Relaxed structures: amorphous Si81Mg19 oxynitride with 9% N

A learned potential made each cell by melting and quenching, and DFT then relaxed it at 0 K.

A cell of the glass, with its volume free (Mg7N6O58Si30), relaxed in r2SCAN+rVV10:
101
Lattice="10.9291 0 0 0 10.9291 0 0 0 10.9291" pbc="T T T"
Mg 1.232 5.889 0.07
O 9.906 2.699 0.231
O 7.086 5.105 0.151
O 2.73 7.287 0.307
O 9.1 8.278 0.441
O 7.774 1.241 0.798
O 0.926 9.827 1.186
O 2.484 1.161 1.327
Si 2.409 10.457 1.332
Si 8.824 2.324 1.366
Si 7.481 5.106 1.705
O 8.154 3.689 1.985
Si 8.844 7.916 1.97
O 5.492 2.191 2.111
N 0.91 5.787 2.138
O 8.397 6.364 2.123
O 3.703 5.553 2.429
O 5.348 7.884 2.426
O 2.553 3.409 2.515
O 7.758 8.95 2.544
O 9.614 1.715 2.638
O 6.109 5.297 2.643
O 2.939 9.901 2.747
Si 2.394 1.783 2.803
Mg 4.752 3.736 2.842
Si 2.187 4.974 2.751
O 10.235 8.089 2.795
O 5.717 10.531 2.924
Si 4.954 6.446 3.049
Si 6.279 9.048 3.181
Si 5.308 1.132 3.263
Si 0.443 6.978 3.268
Mg 0.796 9.726 3.281
N 1.126 1.221 3.73
O 3.692 1.343 3.726
O 1.609 7.933 3.788
Si 10.573 1.975 3.909
O 10.785 3.572 4.224
Mg 3.285 8.76 4.434
O 2.082 5.027 4.511
O 10.669 6.189 4.547
O 6.055 1.613 4.648
N 4.519 6.627 4.677
N 6.306 8.64 4.813
N 4.441 3.8 4.951
Si 0.418 4.827 5.034
O 9.783 1.347 5.188
Si 3.698 5.214 5.325
Mg 2.345 0.767 5.419
N 0.448 9.977 5.569
Si 5.29 2.583 5.735
O 3.747 10.278 5.693
O 8.603 10.08 5.789
O 6.683 5.731 5.888
Si 6.027 7.262 5.899
Si 9.999 10.865 5.977
Si 7.19 9.401 6.117
O 2.428 8.229 6.4
O 0.337 4.635 6.626
O 4.43 1.577 6.688
O 6.443 3.188 6.722
O 3.155 5.653 6.79
Si 1.015 8.992 6.814
O 6.238 10.521 6.813
O 8.672 4.12 6.854
O 7.283 7.979 6.874
Si 4.649 10.888 6.886
Si 7.102 4.636 6.982
O 1.585 1.388 7.052
O 4.902 7.556 7.073
O 0.152 7.687 7.239
Si 3.356 7.204 7.267
O 10.045 0.523 7.559
Si 10.031 4.536 7.666
Mg 8.628 2.011 7.811
Si 0.732 0.641 8.134
O 1.129 9.92 8.25
O 4.135 10.489 8.379
O 6.797 5.138 8.475
O 9.711 5.868 8.473
O 10.133 3.22 8.613
Si 10.358 7.351 8.638
O 2.979 7.416 8.799
O 9.275 8.532 8.82
O 7.415 1.574 9.126
O 0.652 1.372 9.59
Si 6.503 5.951 9.834
O 0.38 7.281 9.915
O 7.183 7.394 9.857
Si 4.451 10.211 9.939
Si 0.108 2.876 10.016
Si 8.226 8.603 10.04
O 4.903 6.076 10.081
O 7.616 10.055 10.137
Si 3.908 7.353 10.167
O 4.881 8.66 10.161
O 1.067 4.096 10.29
Si 7.08 0.655 10.36
Mg 1.411 8.812 10.46
O 5.467 0.354 10.57
O 3.01 10.163 10.739

A cell of the glass, with its volume free (Mg7N6O58Si30), relaxed in r2SCAN+rVV10:
101
Lattice="10.8529 0 0 0 10.8529 0 0 0 10.8529" pbc="T T T"
Si 0.86 2.588 0.136
Si 8.612 3.085 0.101
O 7.325 6.555 0.18
O 3.472 5.111 0.295
O 3.233 9.993 0.329
O 10.318 7.981 0.372
O 4.268 1.575 0.532
Mg 8.292 8.081 0.682
O 7.711 9.999 1.104
Si 4.75 4.668 1.186
O 8.181 3.628 1.568
Si 10.645 7.108 1.697
O 0.943 2.998 1.795
O 0.227 5.542 1.762
O 4.469 8.196 1.779
Si 3.769 9.643 1.833
O 0.305 10.518 1.844
O 4.68 3.358 2.143
Si 4.814 1.616 2.205
O 5.332 5.801 2.191
O 4.933 10.696 2.248
O 6.489 1.568 2.353
O 9.129 7.224 2.399
O 0.905 7.903 2.541
Si 1.104 4.458 2.645
Si 7.753 2.588 2.761
Si 5.295 7.289 2.806
Mg 0.067 1.473 2.877
Si 0.977 9.488 2.886
O 2.597 9.727 2.934
Mg 6.927 10.454 2.86
O 8.995 1.655 3.037
O 2.588 4.849 2.983
O 6.817 7.957 2.962
O 3.93 1.641 3.628
Si 8.163 7.318 3.705
O 6.973 3.471 3.856
Mg 3.89 3.893 4.015
O 0.359 4.094 4.084
O 0.103 9.676 4.223
O 4.651 7.347 4.282
N 1.396 1.135 4.507
N 7.773 5.941 4.617
O 7.626 10.124 4.594
O 9.101 7.879 4.948
Si 2.955 1.458 5.012
Si 6.807 4.605 4.973
Si 0.37 0.054 5.243
N 5.171 4.905 5.368
O 3.242 2.921 5.635
N 9.757 0.829 5.729
Si 0.411 4.432 5.673
Si 4.851 6.542 5.684
Si 8.175 0.126 5.797
Si 8.903 6.5 5.831
O 10.173 5.566 5.949
O 7.127 1.387 5.999
O 3.51 0.457 6.238
O 7.524 4.029 6.309
O 1.754 5.103 6.287
O 6.039 7.264 6.531
O 0.983 10.114 6.498
O 0.118 3.144 6.6
O 3.591 6.784 6.655
Si 10.029 1.931 7.031
Mg 4.376 3.628 7.03
Si 7.266 2.617 7.052
O 1.169 7.564 7.236
Si 2.185 6.313 7.263
O 8.426 6.762 7.346
O 5.403 10.084 7.46
N 8.286 10.238 7.465
Si 1.316 9.105 7.652
Si 3.889 10.648 7.659
O 8.678 2.401 7.808
O 5.936 2.678 7.925
Si 6.907 6.981 7.854
O 2.83 9.47 8.116
O 10.624 0.959 8.194
Si 6.782 9.837 8.262
Si 9.717 10.482 8.441
O 6.385 5.71 8.704
O 2.348 5.891 8.815
O 6.881 8.305 8.783
O 0.113 9.393 8.765
O 3.745 3.675 8.907
O 3.869 0.754 9.03
O 6.612 10.698 9.63
Mg 5.172 2.504 9.687
Si 2.765 4.627 9.745
O 8.226 4.248 9.908
O 9.231 10.546 10.023
O 1.403 3.88 10.186
Si 6.993 5.291 10.175
Si 3.117 0.657 10.54
N 1.539 1.114 10.628
Si 7.786 0.143 10.704
O 7.661 1.756 10.753
O 10.101 2.546 10.782
O 5.843 4.268 10.847
Mg 0.246 9.981 10.848

A cell of the glass, with its volume free (Mg7N6O58Si30), relaxed in r2SCAN+rVV10:
101
Lattice="11.2298 0 0 0 11.2298 0 0 0 11.2298" pbc="T T T"
O 11.079 7.642 0.089
O 4.842 0.583 0.255
Si 11.027 9.269 0.264
O 1.343 9.697 0.542
O 9.358 1.343 0.555
O 9.111 6.143 0.746
O 5.135 4.786 0.767
Si 7.628 6.767 0.981
Si 1.879 11.168 1.095
O 10.172 10.095 1.374
O 7.703 8.304 1.522
Si 10.288 0.511 1.563
O 0.63 0.828 1.556
Si 4.768 0.099 1.798
O 5.598 9.916 1.827
O 6.982 5.908 2.168
Si 5.672 4.973 2.293
N 3.133 11.049 2.282
Si 6.98 9.389 2.461
O 7.935 10.649 2.715
O 5.384 1.12 2.896
O 6.071 3.589 2.984
O 9.925 0.984 3.054
O 4.587 5.799 3.14
Si 8.629 0.414 3.753
Si 6.138 2.216 3.816
O 2.021 9.263 3.903
O 6.685 8.846 3.969
Si 2.932 10.608 3.96
O 7.649 1.643 4.077
O 2.523 6.63 4.366
Si 4.092 6.247 4.623
O 0.089 7.574 4.58
O 4.42 10.228 4.614
Si 1.668 7.943 4.763
O 2.261 0.502 4.894
O 0.451 2.512 5.035
O 3.077 2.984 5.034
Si 5.459 9.054 5.008
O 4.716 7.671 5.14
O 9.188 10.881 5.103
O 9.994 5.134 5.168
N 5.673 2.505 5.445
Si 1.855 1.996 5.49
Si 10.559 6.541 5.612
N 4.58 5.208 5.818
Mg 10.252 3.398 5.931
Si 4.345 3.556 5.861
O 8.118 3.46 6.307
O 9.234 7.219 6.281
O 2.018 8.336 6.323
O 6.315 9.311 6.43
Si 9.234 0.307 6.596
Si 6.987 2.379 6.552
Mg 8.344 8.785 6.643
N 7.667 0.791 6.839
Mg 8.602 5.289 6.846
O 0.465 6.326 6.807
O 10.339 1.425 6.984
N 1.854 1.952 7.295
O 4.136 3.315 7.449
Si 1.257 7.532 7.518
O 9.517 10.198 7.535
Mg 5.172 5.923 7.655
O 10.092 4.316 7.839
Si 0.417 1.476 8.041
O 7.155 6.025 7.986
O 0.163 8.547 8.145
Si 6.021 9.18 8.089
O 6.399 2.269 8.186
O 4.948 8.028 8.327
Si 7.091 0.769 8.443
Si 2.967 2.724 8.382
O 0.538 11.161 8.505
O 7.473 8.518 8.563
Si 10.77 9.917 8.611
O 2.205 7.079 8.72
O 6.108 10.712 8.652
Si 7.581 6.963 9.224
O 3.961 1.696 9.307
O 0.028 2.445 9.272
Si 10.405 3.851 9.32
O 2.375 3.817 9.354
O 5.095 4.943 9.409
O 8.265 0.897 9.53
O 9.184 6.877 9.521
Mg 3.494 8.287 9.638
O 3.677 10.16 9.669
Mg 5.534 3.065 9.847
Mg 2.242 5.576 9.949
O 10.3 9.791 10.128
O 9.106 3.438 10.195
O 11.078 5.17 10.232
Si 3.735 0.38 10.277
Si 8.359 2.074 10.725
Si 5.154 5.855 10.741
N 6.714 6.703 10.72
Si 10.137 6.43 10.763
O 3.783 6.714 10.801
O 2.349 0.75 11.022
O 6.88 2.479 11.087

A cell of the glass, with its volume free (Mg7N6O60Si31), relaxed in r2SCAN+rVV10:
104
Lattice="10.9984 0 0 0 10.9984 0 0 0 10.9984" pbc="T T T"
O 9.083 3.83 0.103
O 6.681 4.983 0.096
O 3.794 3.36 0.218
O 0.648 3.348 0.324
N 2.212 1.155 0.585
Mg 2.437 4.692 0.574
Si 6.209 1.538 0.725
O 5.118 6.965 0.675
O 9.277 7.185 0.676
O 6.819 0.03 0.998
O 1.027 9.576 1.064
O 9.475 10.466 1.128
Si 5.995 5.747 1.332
Si 1.153 2.17 1.412
Mg 5.611 9.105 1.396
O 7.596 8.844 1.788
Si 10.942 10.517 1.831
Si 8.071 10.413 1.856
O 6.286 2.452 2.042
O 2.314 5.846 2.043
Si 8.445 7.438 2.026
O 0.142 1.118 2.103
O 5.065 4.763 2.163
O 7.225 6.372 2.206
O 1.767 3.225 2.485
Si 5.42 3.436 3.095
O 5.318 8.842 3.231
O 10.822 9.8 3.248
O 8.002 0.085 3.286
O 4.202 2.362 3.34
O 9.405 7.592 3.285
Si 2.258 6.433 3.476
O 1.033 7.451 3.659
Si 1.276 3.588 4.021
Si 10.72 8.342 3.983
N 10.729 3.967 4.144
O 3.633 7.025 4.086
O 8.535 2.419 4.446
Si 4.946 7.884 4.408
N 5.927 4.005 4.529
Si 8.059 0.912 4.673
Si 3.561 1.751 4.664
O 2.079 5.117 4.661
O 3.789 0.124 4.791
O 2.06 2.35 4.801
Si 9.338 3.759 4.938
O 6.115 6.857 5.046
O 8.325 5.068 5.052
Si 6.703 5.258 5.18
O 6.548 1.001 5.263
N 10.589 8.692 5.572
O 9.006 0.067 5.655
O 4.667 8.72 5.867
O 4.225 2.193 6.129
Si 4.041 10.237 6.202
Si 1.995 5.699 6.344
Si 9.586 9.716 6.357
Si 5.658 1.416 6.542
O 1.934 7.248 6.489
O 9.635 3.375 6.564
Mg 1.139 8.939 6.839
O 6.417 5.346 6.899
O 2.57 10.264 6.864
O 0.751 4.892 6.984
O 8.35 8.865 7.014
O 3.377 5.209 7.087
O 1.002 2.215 7.245
Mg 5.694 7.356 7.188
N 5.092 0.037 7.324
O 6.5 2.602 7.349
Mg 2.586 1.257 7.362
Si 0.103 3.47 7.368
O 10.522 10.163 7.668
Si 6.262 4.114 7.944
Mg 8.588 2.567 7.991
O 8.572 0.814 8.473
O 6.575 8.376 8.635
Si 8.191 8.484 8.585
Si 3.662 5.312 8.696
O 4.944 4.27 8.815
O 10.381 3.48 8.874
O 7.621 4.125 8.891
O 4.387 6.849 8.986
O 8.967 7.104 9.044
Si 9.77 10.898 9.011
Mg 5.685 10.156 9.061
O 2.807 1.427 9.284
O 8.827 9.601 9.581
O 2.476 5.133 9.678
O 2.111 9.977 9.744
N 10.931 0.6 9.964
O 0.24 8.098 10.035
Si 1.548 0.506 10.088
O 10.805 5.604 10.315
Si 10.051 7.025 10.262
Si 10.523 4.03 10.389
Si 4.26 7.673 10.437
Si 7.598 3.833 10.518
O 4.888 9.157 10.536
O 7.058 2.323 10.598
Si 1.511 8.823 10.713
Si 3.505 1.901 10.759
O 4.893 1.022 10.906
O 2.713 7.751 10.912

A cell of the glass, with its volume free (Mg7N6O58Si30), relaxed in r2SCAN+rVV10:
101
Lattice="11.0187 0 0 0 11.0187 0 0 0 11.0187" pbc="T T T"
Si 5.186 3.128 0.292
O 2.935 5.988 0.295
Si 2.421 1.86 0.883
O 3.99 2.242 0.914
Si 1.683 6.904 0.858
O 8.933 8.09 0.904
Si 9.38 9.702 1.034
Si 6.274 5.98 1.085
Si 3.313 9.735 1.082
O 7.943 5.66 1.169
N 2.286 0.132 1.335
O 5.786 4.393 1.352
O 1.79 3.249 1.461
O 2.388 8.332 1.475
O 8.19 10.598 1.483
O 8.76 2.569 1.641
Mg 7.262 1.222 1.749
O 0.054 1.235 1.859
O 10.745 9.705 1.92
Si 8.278 7.077 2.008
N 0.986 5.964 2.201
N 6.558 7.332 2.166
Si 0.836 10.88 2.216
Mg 7.626 3.956 2.273
N 4.462 9.694 2.312
Si 10.009 2.231 2.55
Si 1.213 4.265 2.554
O 10.777 3.614 2.93
Si 5.482 8.505 2.985
O 9.429 6.87 3.112
O 6.642 2.37 3.304
Si 0.015 6.639 3.502
O 3.486 1.786 3.595
O 4.45 7.398 3.669
Mg 2.682 8.289 3.653
O 1.329 10.573 3.712
Mg 3.41 10.966 3.726
O 2.249 4.204 3.801
O 9.476 1.408 3.877
O 6.943 4.86 3.933
O 0.764 7.948 4.048
O 6.529 9.265 3.996
Si 3.282 3.104 4.399
Si 6.286 3.443 4.429
O 4.694 3.968 4.505
Mg 5.35 5.924 4.475
O 0.003 5.572 4.713
Mg 10.938 9.584 4.728
O 9.052 9.465 5.026
O 3.379 9.588 5.146
Si 7.525 9.15 5.29
Si 9.601 1.816 5.433
O 9.618 3.433 5.388
O 7.251 7.573 5.802
O 10.939 1.022 5.914
O 2.751 2.763 5.905
Si 10.434 4.718 5.931
O 6.638 3.208 5.98
O 4.982 6.5 6.418
O 8.444 1.451 6.501
O 6.853 10.039 6.519
O 2.794 5.255 6.562
Si 2.792 9.368 6.609
O 1.202 9.901 6.576
O 9.528 5.696 6.822
Si 2.147 3.835 6.941
O 0.561 4.032 6.851
O 2.673 7.78 6.91
Si 6.417 7.013 7.064
Si 0.524 0.245 7.188
Si 7.517 2.62 7.194
Si 3.539 6.48 7.234
O 7.062 5.743 7.75
O 1.628 1.098 7.918
O 3.612 9.989 7.856
O 8.478 3.651 8.006
Si 8.595 5.279 8.108
O 6.03 8.162 8.13
Si 6.762 9.617 8.09
O 10.4 10.854 8.202
O 6.475 2.039 8.254
O 2.571 3.409 8.437
O 8.297 9.351 8.607
O 3.791 6.287 8.8
Si 2.448 1.914 9.029
Si 9.231 10.532 9.222
Si 4.268 10.589 9.221
N 5.972 10.657 9.176
O 3.846 1.142 9.261
O 9.092 5.974 9.419
O 8.35 0.787 9.608
Si 6.743 1.184 9.615
O 4.523 4.12 10.182
Mg 9.912 7.436 10.221
Si 4.117 5.691 10.254
O 1.701 1.897 10.433
O 3.731 9.747 10.517
O 9.93 9.815 10.5
O 5.461 6.47 10.812
O 0.66 7.289 10.758
N 6.39 2.02 11.011

A cell of the glass, with its volume free (Mg7N4O57Si28), relaxed in r2SCAN+rVV10:
96
Lattice="10.6953 0 0 0 10.6953 0 0 0 10.6953" pbc="T T T"
Mg 7.644 4.225 0.039
O 2.073 0.146 0.084
O 7.588 0.218 0.062
O 0.424 6.39 0.066
Si 10.081 9.481 0.064
O 7.177 6.282 0.219
O 3.529 2.12 0.356
Si 5.84 7.175 0.355
O 10.031 0.363 0.497
Si 1.928 6.758 0.547
O 5.926 8.785 0.617
O 8.47 2.65 0.763
O 2.221 8.338 0.793
Si 8.629 1.108 0.954
Si 4.899 2.68 1.04
Si 2.444 1.251 1.169
O 10.348 4.447 1.434
O 4.814 6.457 1.356
O 10.135 8.569 1.369
O 5.705 1.524 1.698
O 1.334 2.274 1.779
O 2.364 5.788 1.773
O 4.366 3.934 1.933
Mg 6.31 10.404 1.942
Si 3.894 5.447 2.214
O 2.946 0.484 2.507
O 8.231 0.499 2.49
Si 10.262 5.051 2.939
O 10.425 6.634 3.022
Si 9.996 8.229 2.959
Si 0.804 2.524 3.278
O 8.399 8.422 3.286
O 10.163 1.712 3.528
O 8.838 4.702 3.603
O 0.656 4.078 3.731
O 4.046 5.75 3.804
O 6.276 7.101 3.824
O 0.244 9.12 3.838
Si 8.708 1.142 3.931
O 6.276 4.483 3.953
N 6.079 9.801 3.986
Si 3.024 0.793 4.1
Si 7.066 8.467 4.205
O 7.752 2.396 4.259
O 4.533 1.355 4.443
Si 5.528 5.832 4.442
O 1.852 1.936 4.453
Si 7.71 3.972 4.476
Mg 1.619 8.637 5.024
N 3.191 10.07 5.043
Si 4.926 10.5 4.961
O 8.748 0.271 5.313
O 1.681 6.741 5.435
O 7.499 8.276 5.763
O 7.824 4.443 6.047
O 5.639 5.878 6.072
Mg 0.988 2.737 6.293
O 9.91 2.218 6.616
O 5.159 10.655 6.628
Si 8.784 1.133 6.756
O 7.235 1.71 6.877
Si 1.895 6.236 6.898
O 1.175 9.381 6.887
Si 6.838 5.297 7.002
O 1.679 4.596 7.198
Si 7.941 8.059 7.245
Mg 2.893 10.245 7.161
Si 5.93 1.08 7.538
O 3.408 6.681 7.451
O 9.491 8.301 7.533
O 7.692 6.503 7.733
O 2.006 2.178 7.866
O 4.919 2.247 7.967
O 0.884 6.961 7.977
Si 0.357 8.51 7.954
O 8.821 0.231 8.154
O 6.223 4.494 8.26
O 7.059 8.923 8.312
Si 2.079 3.628 8.544
O 6.23 0.298 8.924
Si 5.062 3.558 8.897
Si 3.642 7.306 8.911
O 3.575 4.123 8.989
N 3.329 9.039 8.999
Si 7.793 10.219 9.231
O 5.193 7.213 9.469
N 0.55 9.143 9.549
Mg 5.307 9.323 9.476
Mg 8.639 6.853 9.748
O 1.049 3.948 9.781
O 9.221 4.975 9.793
O 2.822 6.407 9.954
O 8.727 8.95 9.981
Si 2.122 9.356 10.183
O 5.709 3.381 10.415
Si 10.62 4.828 10.566
